Relaxed structures from a DFT study of these cases:
- W on Ga's site near the interface of amorphous Al2O3 on amorphous InGa3Zn2O8
- W on Ga's site with added H near the interface of amorphous Al2O3 on amorphous InGa3Zn2O8

They can include metastable forms and reference structures, such as a clean host or a free molecule. Learned potentials proposed many of the starting structures, and made any amorphous part.

A periodic cell (Al52Ga29HIn10O158WZn20, charge +4), relaxed in r2SCAN:
271
Lattice="11 0 0 0 11 0 0 0 25.3497" pbc="T T T"
O 7.858 9.35 0.213
Ga 8.332 3.876 0.27
O 0.298 9.89 0.284
In 2.54 3.876 0.409
Zn 7.497 0.286 0.621
Zn 3.629 0.659 0.683
O 5.596 7.151 0.661
Ga 5.553 5.203 0.949
Ga 9.588 9.083 0.916
Ga 3.454 7.302 1.006
O 8.949 5.45 1.113
O 5.843 3.183 1.189
O 3.696 5.428 1.183
In 10.987 6.179 1.231
O 1.532 7.704 1.214
O 9.001 2.803 1.629
O 3.026 2.278 1.672
Zn 10.949 2.873 1.679
O 3.297 10.088 1.731
O 0.402 0.994 1.759
Zn 1.453 9.663 1.903
O 8.993 10.54 2.114
O 6.274 0.352 2.159
O 0.772 4.477 2.329
O 9.866 7.777 2.319
Ga 6.038 2.089 2.612
Zn 8.307 6.379 2.729
O 6.031 5.49 2.792
O 3.965 7.794 2.776
Ga 10.299 0.377 3.108
O 7.273 7.976 3.089
Zn 8.702 3.641 3.291
Ga 5.646 7.261 3.343
Ga 2.816 1.999 3.445
Ga 3.872 9.878 3.438
In 7.301 9.998 3.409
O 0.367 9.825 3.597
O 4.643 2.56 3.861
Zn 4.75 4.584 3.863
O 0.932 6.732 3.93
O 7.245 2.446 3.986
Ga 10.682 8.078 3.955
Ga 1.249 4.833 4.067
O 2.878 0.344 4.154
O 9.991 1.829 4.26
O 8.772 5.229 4.292
Zn 2.794 7.134 4.263
O 5.441 9.774 4.382
O 1.737 2.948 4.564
O 3.108 5.213 4.692
O 8.599 10.665 4.941
O 2.968 8.888 5.025
Zn 1.602 10.293 5.09
Ga 8.319 1.506 5.218
O 5.22 7.203 5.185
Ga 5.526 2.476 5.531
O 5.932 4.29 5.641
O 10.037 8.029 5.665
Zn 10.757 2.889 5.758
O 0.524 4.71 5.83
Ga 4.651 8.844 5.913
O 6.681 1.214 6.216
In 7.868 4.952 6.171
Zn 4.885 5.832 6.432
O 8.797 2.884 6.491
In 2.478 3.875 6.469
Zn 10.68 6.312 6.52
O 4.066 2.443 6.719
In 9.05 9.556 6.68
O 0.598 10.312 6.706
O 4.503 10.425 6.955
O 7.032 9.153 7.201
O 0.972 2.47 7.371
Ga 6.27 10.812 7.377
O 9.133 5.807 7.534
Zn 1.627 0.659 7.565
O 1.123 7.057 7.597
O 3.664 5.084 7.774
O 6.332 6.002 7.776
O 4.192 8.005 7.757
Ga 0.777 8.799 7.799
O 8.84 0.261 8.023
Ga 4.436 1.897 8.421
In 7.992 2.174 8.416
Zn 2.809 6.724 8.385
O 10.06 8.964 8.603
Ga 3.823 9.753 8.607
O 6.085 1.121 8.747
In 6.149 7.842 8.736
O 3.103 0.717 8.845
Ga 5.48 4.798 9.021
O 2.042 9.382 8.964
Ga 0.315 2.681 9.095
O 7.12 3.918 9.144
Zn 8.755 5.028 9.209
O 9.635 3.214 9.541
O 5.406 9.677 9.589
O 0.228 0.887 9.688
O 4.474 3.255 9.676
Ga 9.616 10.892 9.703
O 1.556 3.865 9.811
Ga 9.61 8.064 10.148
O 5.116 6.218 10.194
O 7.754 7.947 10.159
Zn 1.825 10.952 10.245
O 8.2 0.911 10.537
Zn 6.285 0.15 10.57
O 9.917 6.285 10.552
O 2.172 6.778 10.713
Ga 3.027 3.204 10.769
H 7.287 8.234 10.972
In 0.694 5.263 11.138
O 10.079 9.609 11.116
O 2.893 9.81 11.349
O 2.478 1.627 11.534
Ga 3.868 6.178 11.473
In 9.082 2.497 11.639
Ga 2.236 8.272 11.939
O 10.973 3.434 12.088
O 3.279 4.51 12.075
O 5.4 0.823 12.205
O 8.218 4.357 12.223
O 6.141 8.773 12.197
Zn 3.661 0.145 12.396
Zn 8.98 6.074 12.351
O 10.277 0.946 12.706
Ga 0.997 1.668 12.678
O 3.625 7.393 12.852
Ga 10.739 10.041 12.88
O 0.721 8.362 13.013
O 0.09 5.736 13.188
O 8.429 7.736 13.183
O 1.499 10.917 13.439
Ga 6.223 1.605 13.617
O 8.06 1.989 13.723
O 5.987 3.479 13.699
Zn 4.169 4.06 13.731
W 6.932 8.642 13.72
Al 7.766 3.956 13.9
Al 0.085 4.06 13.891
O 1.369 2.805 14.002
Al 0.536 7.086 14.245
O 6.85 10.347 14.284
O 9.72 10.079 14.438
O 9.47 3.975 14.613
Ga 9.377 0.945 14.74
Al 3.683 7.444 14.686
O 7.445 5.563 14.79
O 5.748 7.668 14.771
O 4.244 5.694 14.934
O 2.04 6.679 14.996
O 3.344 9.277 14.952
Al 1.965 10.457 15.092
O 5.517 1.403 15.347
O 10.271 7.321 15.409
O 3.283 3.451 15.487
O 0.77 4.318 15.747
Al 5.853 5.777 15.652
Al 1.487 2.485 15.779
Al 2.504 5.108 15.783
Al 8.7 6.517 15.76
O 2.343 0.942 15.935
O 10.589 1.925 15.869
O 8.165 8.305 15.956
Al 9.941 9.067 15.973
O 0.694 9.627 16.017
Al 6.491 0.164 16.16
O 8.272 0.33 16.193
Al 4.753 2.778 16.257
Al 9.894 3.619 16.377
O 5.83 4.173 16.549
Al 4.02 9.278 16.632
O 5.705 9.669 16.603
O 3.987 7.553 16.824
O 8.21 2.925 16.909
O 9.028 5.226 16.933
Al 6.708 8.274 16.965
O 6.714 6.476 17.117
Al 7.391 4.413 17.369
O 2.604 5.286 17.52
Al 8.184 1.361 17.639
O 2.932 10.177 17.553
O 4.268 2.031 17.723
O 1.608 2.574 17.704
Al 1.184 9.624 17.752
O 6.539 0.835 17.944
Al 2.739 1.005 17.903
Al 2.901 6.939 18.106
O 10.228 9.158 18.07
O 10.425 3.496 18.183
O 1.465 7.959 18.208
Al 1.301 4.33 18.37
O 0.996 0.224 18.542
Al 0.057 1.837 18.564
O 0.243 5.737 18.581
O 7.02 8.487 18.637
O 9.493 0.914 18.66
Al 9.594 5.068 18.945
Al 10.85 7.435 18.972
O 7.596 4.805 19.07
Al 7.367 6.753 19.062
O 9.107 6.859 19.077
Al 5.22 1.524 19.172
Al 9.563 10.274 19.385
O 3.456 0.858 19.648
O 4.713 9.214 19.61
O 3.533 6.714 19.72
Al 6.427 9.732 19.814
O 6.107 2.821 20.134
O 1.992 4.202 20.055
O 6.023 6.372 20.14
O 0.618 1.89 20.247
O 8.1 10.16 20.285
O 5.843 0.376 20.447
Al 1.107 0.137 20.472
Al 6.197 4.603 20.567
Al 4.901 7.715 20.627
O 2.154 9.675 20.554
Al 3.814 10.385 20.628
O 9.889 4.707 20.658
O 0.25 7.47 20.698
Al 3.027 5.445 20.82
O 10.575 10.298 20.784
Al 1.433 3.003 21.268
O 4.455 4.538 21.363
O 6.397 8.686 21.372
Al 6.721 1.657 21.524
Al 0.137 5.796 21.558
Al 1.787 8.127 21.55
O 8.391 2.343 21.94
O 1.893 6.22 21.915
O 3.665 8.16 21.879
O 7.29 4.85 22.019
Al 7.766 9.62 21.968
Al 8.965 4.19 22.097
O 1.139 0.391 22.26
O 2.798 2.427 22.268
O 0.509 3.961 22.384
O 4.021 10.899 22.418
Al 10.75 10.196 22.614
O 7.084 0.106 22.746
Al 4.247 3.353 22.665
O 5.731 2.419 22.822
O 9.867 5.948 22.822
O 9.226 9.058 22.769
Al 2.609 0.795 23.038
O 0.921 8.819 23.05
O 5.104 6.375 23.305
Al 6.671 5.748 23.424
Al 4.274 7.863 23.487
Al 5.452 10.782 23.5
Al 8.811 1.734 23.567
Al 9.351 7.442 23.562
O 10.107 0.546 23.897
O 9.357 3.577 23.929
O 7.657 7.118 23.986
Al 0.128 3.969 24.07
O 5.488 9.096 24.056
O 4.147 3.478 24.424
O 2.968 7.981 24.647
O 2.201 0.528 24.694
Al 5.786 2.567 24.745
O 6.722 4.579 24.805
Al 1.148 8.379 24.797
O 5.202 0.828 24.897
O 7.602 1.927 24.864
O 0.99 5.176 24.99
O 10.359 7.688 24.999
Al 6.656 8.175 25.042
O 0.631 2.609 25.091
Al 0.505 0.748 25.246

A periodic cell (Al52Ga29HIn10O158WZn20, charge +4), relaxed in r2SCAN:
271
Lattice="11 0 0 0 11 0 0 0 25.3497" pbc="T T T"
O 7.844 9.394 0.196
Ga 8.293 3.914 0.267
O 0.273 9.931 0.279
In 2.505 3.921 0.435
Zn 7.5 0.331 0.616
O 5.543 7.198 0.6
Zn 3.594 0.682 0.68
Ga 9.575 9.121 0.893
Ga 5.517 5.253 0.95
Ga 3.444 7.37 0.977
O 8.932 5.49 1.068
O 5.834 3.231 1.202
O 3.664 5.487 1.163
In 10.976 6.218 1.206
O 1.523 7.752 1.169
O 8.977 2.831 1.611
O 3.007 2.303 1.654
Zn 10.92 2.899 1.706
O 3.298 10.094 1.708
O 0.376 1.02 1.79
Zn 1.443 9.719 1.889
O 6.268 0.377 2.136
O 8.99 10.572 2.097
O 0.782 4.504 2.299
O 9.85 7.799 2.271
Ga 6.026 2.105 2.607
Zn 8.283 6.4 2.696
O 5.983 5.535 2.786
O 3.944 7.827 2.782
O 7.24 8.001 3.032
Ga 10.271 0.394 3.148
Zn 8.689 3.623 3.295
Ga 2.796 1.996 3.421
Ga 5.622 7.295 3.368
Ga 3.866 9.873 3.426
In 7.293 10.021 3.374
O 0.372 9.845 3.584
O 4.619 2.545 3.841
Zn 4.73 4.57 3.848
O 0.947 6.748 3.876
Ga 10.694 8.094 3.886
O 7.225 2.451 3.985
Ga 1.26 4.846 4.045
O 2.862 0.339 4.122
O 8.709 5.239 4.238
O 9.957 1.876 4.279
Zn 2.779 7.18 4.31
O 5.445 9.818 4.363
O 1.751 2.979 4.528
O 3.115 5.253 4.72
O 8.619 10.689 4.883
O 3.017 8.919 5.071
Zn 1.616 10.293 5.102
Ga 8.272 1.511 5.24
O 5.242 7.256 5.214
Ga 5.471 2.435 5.526
O 9.971 7.999 5.539
O 5.827 4.267 5.605
Zn 10.681 2.936 5.798
O 0.505 4.711 5.789
Ga 4.734 8.921 5.933
In 7.737 4.989 6.087
O 6.628 1.169 6.183
Zn 4.739 5.861 6.38
Zn 10.673 6.343 6.427
O 8.722 2.898 6.514
In 2.445 3.855 6.458
In 9.011 9.494 6.577
O 4.029 2.428 6.727
O 0.565 10.291 6.674
O 6.989 9.086 7.109
O 4.578 10.392 7.077
O 9.068 5.858 7.333
O 0.971 2.485 7.359
O 1.193 7.096 7.393
Ga 6.38 10.809 7.465
Zn 1.528 0.621 7.622
O 6.217 5.933 7.68
O 3.596 5.082 7.802
Ga 0.763 8.788 7.784
O 4.205 7.965 7.947
O 8.609 0.196 7.956
Ga 4.379 1.829 8.416
O 9.982 8.92 8.449
In 7.98 2.24 8.47
Zn 2.724 6.745 8.482
In 6.228 7.799 8.697
Ga 3.844 9.704 8.732
O 3.074 0.643 8.846
O 6.083 1.183 8.767
Ga 5.333 4.726 8.869
Zn 8.998 5.042 9.007
O 1.991 9.326 9.018
Ga 0.36 2.651 9.109
O 7.115 4.04 9.23
O 0.225 0.779 9.453
O 9.671 3.2 9.473
Ga 9.587 10.785 9.544
O 5.548 9.677 9.638
O 4.424 3.198 9.665
O 1.576 3.79 9.924
Ga 9.449 7.858 9.94
O 7.743 7.218 9.995
O 10.236 6.226 10.056
O 5.25 5.96 10.332
Zn 1.821 10.988 10.301
Zn 6.388 0.196 10.542
O 8.271 0.932 10.454
O 2.279 6.738 10.643
Ga 3.049 3.168 10.884
Zn 7.174 5.531 10.859
O 9.781 9.443 10.882
In 0.591 5.23 11.151
O 3.058 9.826 11.251
Ga 3.881 6.156 11.51
O 2.59 1.547 11.601
In 9.212 2.365 11.643
Ga 2.218 8.335 11.764
O 8.15 4.341 11.974
O 10.859 3.449 12.105
O 3.47 4.462 12.175
O 10.689 0.521 12.34
O 5.673 0.711 12.363
Zn 3.845 0.076 12.51
O 6.241 7.266 12.534
Ga 10.217 9.721 12.715
O 3.531 7.447 12.836
Ga 1.292 1.164 12.933
O 0.676 8.398 12.853
O 8.662 8.462 13.041
O 0.478 5.613 13.215
H 6.351 10.403 13.282
O 8.258 1.623 13.521
Ga 6.426 1.906 13.585
Al 7.948 4.474 13.684
O 2.325 10.838 13.714
O 6.286 3.736 13.837
Al 0.092 3.966 13.839
W 7.16 7.913 13.82
Zn 4.397 4.273 13.851
O 1.169 2.545 14.053
Al 0.639 7.093 14.094
O 6.519 9.867 14.106
O 7.972 6.175 14.354
O 9.409 3.935 14.558
Al 3.578 7.515 14.623
O 9.882 10.187 14.551
Ga 9.329 0.906 14.901
O 4.202 5.853 15.052
O 2.021 6.777 15.092
O 5.556 1.457 15.234
O 10.468 7.378 15.34
O 6.007 7.575 15.324
O 3.325 3.512 15.411
O 3.603 9.088 15.369
Al 2.368 10.387 15.442
O 0.778 4.272 15.681
Al 6.338 10.909 15.664
Al 1.423 2.478 15.822
Al 2.421 5.128 15.753
Al 8.986 6.582 15.794
O 10.481 1.915 16.005
O 8.404 8.31 16.016
Al 10.169 9.083 15.971
O 7.984 0.341 16.107
O 2.393 1.038 16.089
O 0.855 9.655 16.096
Al 4.738 2.813 16.27
Al 9.721 3.551 16.395
Al 5.31 6.12 16.416
O 5.682 4.331 16.697
O 5.797 9.685 16.737
O 8.967 5.183 16.82
Al 6.891 8.284 16.916
O 8.014 2.897 16.976
O 6.846 6.446 17.327
O 4.256 7.335 17.314
Al 7.324 4.491 17.419
Al 4.257 9.136 17.372
O 2.585 5.233 17.516
O 2.94 10.215 17.534
Al 7.951 1.268 17.648
O 4.335 2.034 17.745
O 1.562 2.626 17.748
Al 1.221 9.628 17.846
Al 2.728 1.07 17.942
O 10.304 9.133 18.109
O 10.319 3.499 18.184
Al 2.838 6.804 18.263
O 1.526 7.945 18.254
O 6.52 0.603 18.378
Al 1.27 4.315 18.413
O 0.985 0.264 18.544
O 9.428 0.852 18.498
Al 10.963 1.832 18.523
O 0.22 5.73 18.536
O 7.14 8.564 18.618
Al 9.58 5.034 19.028
Al 10.865 7.428 18.989
O 7.649 4.771 19.137
Al 7.402 6.822 19.103
O 9.139 6.839 19.104
Al 5.164 1.53 19.278
O 4.693 9.259 19.333
Al 9.537 10.287 19.364
Al 6.454 9.978 19.59
O 3.395 0.902 19.676
O 3.503 6.71 19.854
O 1.953 4.274 20.115
O 6.019 6.384 20.108
O 0.537 1.942 20.22
O 6.085 2.811 20.193
O 8.076 10.325 20.296
Al 1.092 0.191 20.452
O 2.15 9.729 20.509
O 5.629 0.344 20.626
Al 6.204 4.612 20.581
Al 4.94 7.773 20.561
O 9.936 4.703 20.715
O 0.3 7.445 20.699
O 10.569 10.31 20.746
Al 3.848 10.415 20.69
Al 3.024 5.458 20.965
O 6.34 8.782 21.207
Al 1.374 3.019 21.276
O 4.457 4.522 21.396
Al 1.792 8.192 21.541
Al 6.688 1.662 21.579
Al 0.172 5.814 21.64
O 3.711 8.358 21.791
Al 7.683 9.673 21.911
O 8.354 2.38 21.953
O 7.272 4.894 22.031
O 1.924 6.306 22.037
Al 8.938 4.234 22.125
O 1.079 0.455 22.237
O 2.756 2.447 22.262
O 0.551 4.021 22.433
O 3.936 10.932 22.503
Al 10.695 10.24 22.585
Al 4.214 3.338 22.687
O 9.161 9.093 22.706
O 7.058 0.145 22.765
O 9.838 5.995 22.824
O 5.697 2.419 22.865
O 0.896 8.89 23.019
Al 2.532 0.834 23.058
O 5.073 6.477 23.168
Al 6.613 5.804 23.413
Al 4.261 7.967 23.427
Al 9.307 7.495 23.541
Al 5.412 10.859 23.519
Al 8.781 1.769 23.573
O 10.066 0.572 23.896
O 9.336 3.615 23.921
O 7.615 7.166 23.967
O 5.494 9.157 24.015
Al 0.103 3.991 24.099
O 4.106 3.506 24.436
O 2.956 8.053 24.595
O 2.143 0.565 24.711
Al 5.752 2.608 24.774
O 6.667 4.635 24.795
Al 1.13 8.435 24.768
O 5.185 0.87 24.938
O 7.577 1.983 24.867
O 0.969 5.211 24.985
O 10.339 7.744 24.957
Al 6.634 8.233 25.027
O 0.581 2.632 25.113
Al 0.456 0.781 25.271

A periodic cell (Al52Ga29HIn10O158WZn20, charge +2), relaxed in r2SCAN:
271
Lattice="11 0 0 0 11 0 0 0 25.3497" pbc="T T T"
O 7.852 9.367 0.22
Ga 8.332 3.88 0.272
O 0.288 9.914 0.29
In 2.519 3.898 0.437
Zn 7.479 0.297 0.609
Zn 3.626 0.662 0.679
O 5.603 7.196 0.719
Ga 9.585 9.098 0.911
Ga 5.537 5.233 0.952
Ga 3.442 7.344 1.005
O 8.96 5.452 1.109
O 5.823 3.192 1.208
O 3.683 5.468 1.167
In 10.988 6.193 1.219
O 1.52 7.731 1.198
O 8.999 2.803 1.63
O 3.018 2.279 1.668
Zn 10.941 2.88 1.702
O 3.308 10.09 1.73
O 0.391 1 1.784
Zn 1.454 9.705 1.9
O 8.998 10.543 2.121
O 6.272 0.341 2.152
O 0.808 4.477 2.309
O 9.865 7.778 2.3
Ga 6.036 2.076 2.613
Zn 8.307 6.372 2.73
O 6.004 5.491 2.796
O 3.939 7.807 2.795
Ga 10.29 0.374 3.144
O 7.272 7.968 3.101
Zn 8.7 3.605 3.307
Ga 5.633 7.265 3.327
Ga 2.812 1.977 3.437
Ga 3.869 9.853 3.449
In 7.302 9.993 3.404
O 0.383 9.824 3.599
O 4.637 2.516 3.857
Zn 4.761 4.548 3.88
O 0.959 6.716 3.89
Ga 10.711 8.066 3.919
O 7.246 2.412 3.982
O 2.868 0.321 4.144
Ga 1.277 4.813 4.062
O 9.984 1.841 4.286
O 8.727 5.207 4.272
Zn 2.797 7.139 4.326
O 5.447 9.779 4.384
O 1.761 2.946 4.552
O 3.124 5.211 4.72
O 8.627 10.657 4.916
O 2.997 8.893 5.07
Zn 1.613 10.285 5.122
Ga 8.297 1.484 5.243
O 5.217 7.209 5.178
Ga 5.489 2.413 5.544
O 5.864 4.237 5.621
O 10.024 7.984 5.593
Zn 10.7 2.909 5.818
O 0.53 4.686 5.809
Ga 4.702 8.85 5.946
In 7.781 4.955 6.143
O 6.652 1.151 6.199
Zn 4.778 5.843 6.401
O 8.752 2.86 6.509
In 2.461 3.843 6.496
Zn 10.708 6.31 6.5
In 9.067 9.502 6.632
O 4.045 2.404 6.739
O 0.568 10.279 6.7
O 4.572 10.373 7.037
O 7.048 9.086 7.156
O 0.97 2.459 7.389
O 9.136 5.762 7.403
O 1.251 7.058 7.43
Ga 6.356 10.773 7.445
Zn 1.543 0.607 7.654
O 6.285 5.925 7.661
O 3.638 5.071 7.808
Ga 0.785 8.749 7.789
O 4.242 7.94 7.855
O 8.727 0.212 7.995
Ga 4.419 1.81 8.43
In 7.993 2.201 8.47
O 10.027 8.877 8.488
Zn 2.779 6.726 8.559
In 6.258 7.763 8.723
Ga 3.864 9.675 8.688
O 3.105 0.631 8.845
O 6.101 1.11 8.776
Ga 5.413 4.719 8.891
O 2.036 9.332 8.97
Ga 0.351 2.675 9.141
Zn 8.917 5.087 9.148
O 7.141 3.982 9.189
O 9.653 3.186 9.512
O 0.246 0.815 9.58
O 5.525 9.61 9.615
Ga 9.607 10.832 9.624
O 4.47 3.192 9.655
O 1.581 3.867 9.843
O 7.824 7.212 9.992
Ga 9.533 7.874 10.022
O 5.267 6.024 10.244
O 10.274 6.22 10.161
Zn 1.854 10.938 10.289
O 8.244 0.905 10.518
Zn 6.367 0.083 10.589
O 2.38 6.799 10.694
Ga 3.05 3.229 10.802
O 9.982 9.492 10.917
In 0.74 5.283 11.187
Zn 7.174 5.725 11.151
O 3.034 9.806 11.286
O 2.469 1.633 11.503
In 9.126 2.483 11.634
Ga 4.056 6.261 11.61
Ga 2.244 8.329 11.917
O 10.952 3.374 12.111
O 8.162 4.37 12.069
O 3.403 4.54 12.075
O 5.483 0.719 12.294
Zn 3.634 0.162 12.523
O 6.192 6.795 12.535
O 10.333 0.722 12.695
Ga 1.042 1.485 12.758
O 8.53 8.454 12.815
Ga 10.145 9.693 12.794
O 3.567 7.473 12.958
O 0.666 8.408 12.954
O 0.576 5.638 13.23
H 6.113 10.554 13.292
W 6.887 8.177 13.433
Ga 6.227 1.889 13.502
O 1.951 10.998 13.511
O 8.097 2.024 13.634
O 6.023 3.684 13.612
Zn 4.144 4.145 13.787
Al 7.856 4.151 13.801
Al 0.152 4.035 13.872
O 1.351 2.716 14.027
O 6.525 10.109 14.077
Al 0.65 7.09 14.198
O 9.511 4.027 14.576
O 9.728 10.111 14.567
Ga 9.393 0.957 14.737
O 7.485 5.583 14.841
Al 3.724 7.521 14.819
O 4.23 5.743 14.988
O 5.826 7.684 15.076
O 3.433 9.314 15.111
O 5.52 1.46 15.217
O 2.066 6.812 15.171
Al 2.061 10.476 15.174
O 10.302 7.309 15.273
O 3.294 3.475 15.502
Al 6.426 0.002 15.663
Al 5.871 5.837 15.673
Al 8.757 6.534 15.749
Al 1.503 2.517 15.81
O 0.814 4.312 15.76
Al 2.5 5.163 15.821
O 10.55 1.945 15.886
O 2.342 0.976 16.046
Al 10.007 9.012 15.998
O 0.747 9.629 16.049
O 8.068 0.424 16.06
O 8.3 8.277 16.119
Al 4.766 2.784 16.254
Al 9.841 3.614 16.385
O 5.821 4.187 16.527
O 5.735 9.774 16.64
Al 6.675 8.253 16.833
Al 4.076 9.314 16.804
O 9.049 5.228 16.938
O 8.147 2.921 16.976
O 4.049 7.589 16.966
O 6.746 6.425 17.193
Al 7.371 4.468 17.378
Al 8.034 1.297 17.616
O 2.606 5.303 17.564
O 2.931 10.218 17.642
O 4.353 1.992 17.719
O 1.617 2.61 17.746
Al 1.198 9.645 17.794
Al 2.743 1.046 17.936
O 10.27 9.16 18.103
O 10.415 3.517 18.187
Al 2.901 6.954 18.151
O 6.578 0.64 18.338
O 1.475 7.979 18.257
Al 1.282 4.355 18.39
O 9.469 0.891 18.529
O 0.98 0.254 18.571
Al 0.02 1.852 18.551
O 0.225 5.764 18.598
O 6.961 8.539 18.552
Al 9.567 5.093 18.956
Al 7.347 6.835 19.012
Al 10.84 7.463 18.994
O 7.603 4.812 19.098
O 9.094 6.892 19.102
Al 5.204 1.561 19.257
Al 9.562 10.307 19.36
Al 6.436 9.996 19.547
O 4.722 9.341 19.565
O 3.422 0.954 19.694
O 3.543 6.773 19.757
O 1.99 4.259 20.085
O 6.033 6.426 20.13
O 0.576 1.937 20.249
O 6.083 2.872 20.181
O 8.079 10.229 20.245
Al 1.103 0.185 20.479
O 5.72 0.429 20.625
Al 6.221 4.668 20.559
Al 4.959 7.836 20.58
O 2.179 9.747 20.593
O 9.896 4.734 20.672
O 0.26 7.505 20.717
Al 3.861 10.476 20.672
O 10.561 10.342 20.775
Al 3.042 5.504 20.852
Al 1.42 3.038 21.266
O 4.462 4.593 21.402
O 6.366 8.736 21.368
Al 1.808 8.177 21.549
Al 6.691 1.716 21.562
Al 0.143 5.831 21.571
O 8.371 2.382 21.945
O 1.897 6.268 21.949
O 3.693 8.201 21.865
Al 7.72 9.663 21.899
O 7.285 4.891 22.039
Al 8.961 4.229 22.107
O 1.1 0.449 22.274
O 2.785 2.463 22.282
O 0.51 3.993 22.4
O 3.98 10.922 22.494
Al 10.72 10.226 22.601
Al 4.232 3.396 22.686
O 9.188 9.091 22.731
O 7.116 0.154 22.784
O 9.859 5.984 22.823
O 5.72 2.468 22.867
O 0.911 8.868 23.046
Al 2.572 0.834 23.059
Al 6.658 5.772 23.445
O 5.087 6.397 23.41
Al 9.33 7.485 23.541
Al 4.275 7.905 23.477
Al 5.456 10.809 23.505
Al 8.763 1.723 23.558
O 10.076 0.559 23.912
O 9.343 3.598 23.93
O 7.651 7.135 24.007
Al 0.112 3.978 24.078
O 5.485 9.127 24.074
O 4.121 3.495 24.449
O 2.964 8.029 24.641
O 2.175 0.557 24.715
Al 5.766 2.592 24.77
O 6.71 4.602 24.832
Al 1.138 8.415 24.787
O 5.213 0.844 24.917
O 7.591 1.962 24.882
O 0.98 5.19 24.986
O 10.348 7.722 24.979
O 0.603 2.623 25.109
Al 6.646 8.195 25.05
Al 0.477 0.768 25.259
